Relaxed structures: Fm-3m SrF2(110) on Fm-3m Rb2TeCl6(110)

3 cells of SrF2(110) on 1 of Rb2TeCl6(110), with [1-1-2] along [1-10]; the film is strained by +1.4% and +1.4% in the plane and −1.2% along its normal. The learned potential PET-MAD placed the film on the substrate, for up to three pairs of terminations. DFT then relaxed up to 6 Å on each side of the interface, with the rest of the substrate held and the rest of the film rigid, and the same atoms of each slab alone.

The interface (36 Cl, 54 F, 12 Rb, 27 Sr and 6 Te atoms), relaxed in r2SCAN+rVV10:
135
Lattice="7.1728 0 0 0 10.1438 0 0 0 53.76" pbc="T T F"
Cl 1.705 5.08 6.785
Cl 5.474 5.077 6.792
Te 3.587 5.075 8.439
Cl 3.583 2.522 8.53
Cl 3.588 7.625 8.543
Rb 0.001 2.741 8.761
Rb 0.001 7.406 8.774
Cl 1.772 0.004 10.293
Cl 5.395 0.006 10.296
Cl 1.826 5.071 10.358
Cl 5.346 5.067 10.357
Te 0 0.003 12.142
Rb 3.587 2.569 12.119
Rb 3.586 7.571 12.123
Cl 0.002 2.545 12.182
Cl 7.168 7.601 12.181
Cl 1.796 0 13.938
Cl 5.376 0 13.938
Cl 1.79 5.072 13.932
Cl 5.383 5.072 13.932
Rb 0 2.536 15.728
Cl 3.586 2.531 15.728
Te 3.586 5.072 15.728
Rb 0 7.608 15.728
Cl 3.586 7.612 15.728
Cl 1.796 0 17.518
Cl 5.376 0 17.518
Cl 1.79 5.072 17.524
Cl 5.383 5.072 17.524
Te 0 0 19.314
Cl 0 2.54 19.314
Rb 3.586 2.536 19.314
Cl 0 7.603 19.314
Rb 3.586 7.608 19.314
Cl 1.796 0 21.111
Cl 5.376 0 21.111
Cl 1.79 5.072 21.104
Cl 5.383 5.072 21.104
Rb 0.049 2.554 22.744
Cl 3.629 2.5 22.81
Cl 3.546 7.599 22.785
Te 3.584 5.116 22.917
Rb 7.131 7.558 22.882
Cl 1.752 5.048 24.692
Cl 5.372 5.164 24.72
Cl 1.492 9.833 24.764
Cl 5.152 9.459 25.282
Rb 3.536 2.328 25.988
Cl 6.867 2.368 26.036
Te 7.035 10.127 26.763
Cl 0.05 7.689 27.823
Cl 1.958 0.721 28.159
Rb 3.563 7.951 28.447
Cl 5.414 0.58 28.541
F 4.792 6.988 30.708
F 2.404 8.728 30.782
F 2.508 3.657 30.902
F 4.71 2.056 31.029
F 7.073 5.438 30.968
Sr 0.013 7.902 30.956
F 0.175 0.182 31.094
Sr 2.403 1.169 31.053
Sr 4.831 4.478 31.061
Sr 1.227 4.531 32.839
Sr 3.598 7.888 32.828
F 3.606 0.24 32.927
Sr 6.001 1.113 32.878
F 3.624 5.387 32.912
F 1.239 7.067 32.882
F 5.947 8.685 32.886
F 1.208 2.028 32.958
F 6.031 3.655 32.958
F 0.032 0.26 34.908
Sr 2.413 1.129 34.939
F 4.787 1.977 34.917
F 2.437 3.672 34.907
Sr 4.809 4.514 34.945
F 0.022 5.375 34.903
F 4.808 7.039 34.903
Sr 0.02 7.886 34.92
F 2.403 8.734 34.898
F 3.622 0.275 36.925
Sr 6 1.128 36.925
F 1.207 1.982 36.924
F 6.013 3.656 36.925
Sr 1.218 4.509 36.925
F 3.598 5.363 36.924
F 1.231 7.037 36.925
Sr 3.609 7.891 36.925
F 5.988 8.745 36.924
F 0.036 0.275 38.941
Sr 2.414 1.128 38.941
F 4.793 1.982 38.941
F 2.427 3.656 38.941
Sr 4.805 4.509 38.941
F 0.011 5.363 38.941
F 4.818 7.037 38.941
Sr 0.023 7.891 38.941
F 2.402 8.745 38.941
F 3.622 0.275 40.958
Sr 6 1.128 40.958
F 1.207 1.982 40.957
F 6.013 3.656 40.958
Sr 1.218 4.509 40.958
F 3.598 5.363 40.957
F 1.231 7.037 40.958
Sr 3.609 7.891 40.958
F 5.988 8.745 40.957
F 0.036 0.276 42.987
Sr 2.414 1.128 42.95
F 4.799 1.978 42.988
F 2.427 3.657 42.987
Sr 4.806 4.509 42.95
F 0.017 5.359 42.988
F 4.818 7.039 42.987
Sr 0.024 7.89 42.95
F 2.408 8.74 42.988
F 3.627 0.272 44.964
F 1.204 1.983 44.965
F 6.018 3.653 44.964
F 3.595 5.364 44.965
F 1.236 7.034 44.964
F 5.986 8.745 44.965
Sr 6 1.126 45.06
Sr 1.218 4.507 45.06
Sr 3.609 7.888 45.06
Sr 2.415 1.125 46.841
Sr 4.806 4.506 46.841
Sr 0.024 7.888 46.841
F 0.121 0.215 46.973
F 4.716 2.035 46.974
F 2.512 3.597 46.973
F 7.107 5.417 46.974
F 4.903 6.978 46.973
F 2.325 8.798 46.974

The strained slab of Fm-3m SrF2(110) alone (54 F and 27 Sr atoms), relaxed in r2SCAN+rVV10:
81
Lattice="7.1728 0 0 0 10.1438 0 0 0 30.24" pbc="T T F"
F 0.121 0.21 7.089
F 4.716 2.03 7.087
F 2.512 3.591 7.089
F 7.107 5.412 7.087
F 4.903 6.973 7.089
F 2.325 8.793 7.087
Sr 2.415 1.12 7.22
Sr 4.806 4.501 7.22
Sr 0.024 7.882 7.22
Sr 6.001 1.121 9.002
Sr 1.219 4.502 9.002
Sr 3.61 7.884 9.002
F 3.628 0.266 9.097
F 1.205 1.977 9.097
F 6.019 3.648 9.097
F 3.596 5.359 9.097
F 1.237 7.029 9.097
F 5.987 8.74 9.097
F 0.034 0.272 11.075
Sr 2.414 1.122 11.11
F 4.798 1.973 11.075
F 2.425 3.653 11.075
Sr 4.805 4.503 11.11
F 0.016 5.355 11.075
F 4.816 7.034 11.075
Sr 0.023 7.884 11.11
F 2.407 8.736 11.075
F 3.622 0.27 13.103
Sr 6 1.123 13.104
F 1.206 1.977 13.103
F 6.013 3.651 13.103
Sr 1.218 4.504 13.104
F 3.597 5.358 13.103
F 1.231 7.032 13.103
Sr 3.609 7.885 13.104
F 5.988 8.74 13.103
F 0.036 0.27 15.12
Sr 2.414 1.123 15.12
F 4.793 1.977 15.119
F 2.427 3.651 15.12
Sr 4.805 4.504 15.12
F 0.011 5.358 15.119
F 4.817 7.032 15.12
Sr 0.023 7.885 15.12
F 2.402 8.74 15.119
F 3.622 0.27 17.137
Sr 6 1.123 17.137
F 1.206 1.977 17.136
F 6.013 3.651 17.137
Sr 1.218 4.504 17.137
F 3.597 5.358 17.136
F 1.231 7.032 17.137
Sr 3.609 7.885 17.137
F 5.988 8.74 17.136
Sr 2.414 1.123 19.129
Sr 4.805 4.504 19.129
Sr 0.023 7.885 19.129
F 0.035 0.271 19.166
F 4.799 1.973 19.166
F 2.426 3.652 19.166
F 0.017 5.354 19.166
F 4.817 7.034 19.166
F 2.408 8.735 19.166
F 3.627 0.267 21.143
F 1.204 1.978 21.144
F 6.018 3.648 21.143
F 3.595 5.359 21.144
F 1.236 7.029 21.143
F 5.986 8.74 21.144
Sr 6 1.121 21.238
Sr 1.218 4.502 21.238
Sr 3.609 7.883 21.238
Sr 2.415 1.12 23.02
Sr 4.806 4.501 23.02
Sr 0.024 7.882 23.02
F 0.121 0.21 23.151
F 4.716 2.03 23.153
F 2.512 3.592 23.151
F 7.107 5.412 23.153
F 4.903 6.973 23.151
F 2.325 8.793 23.153
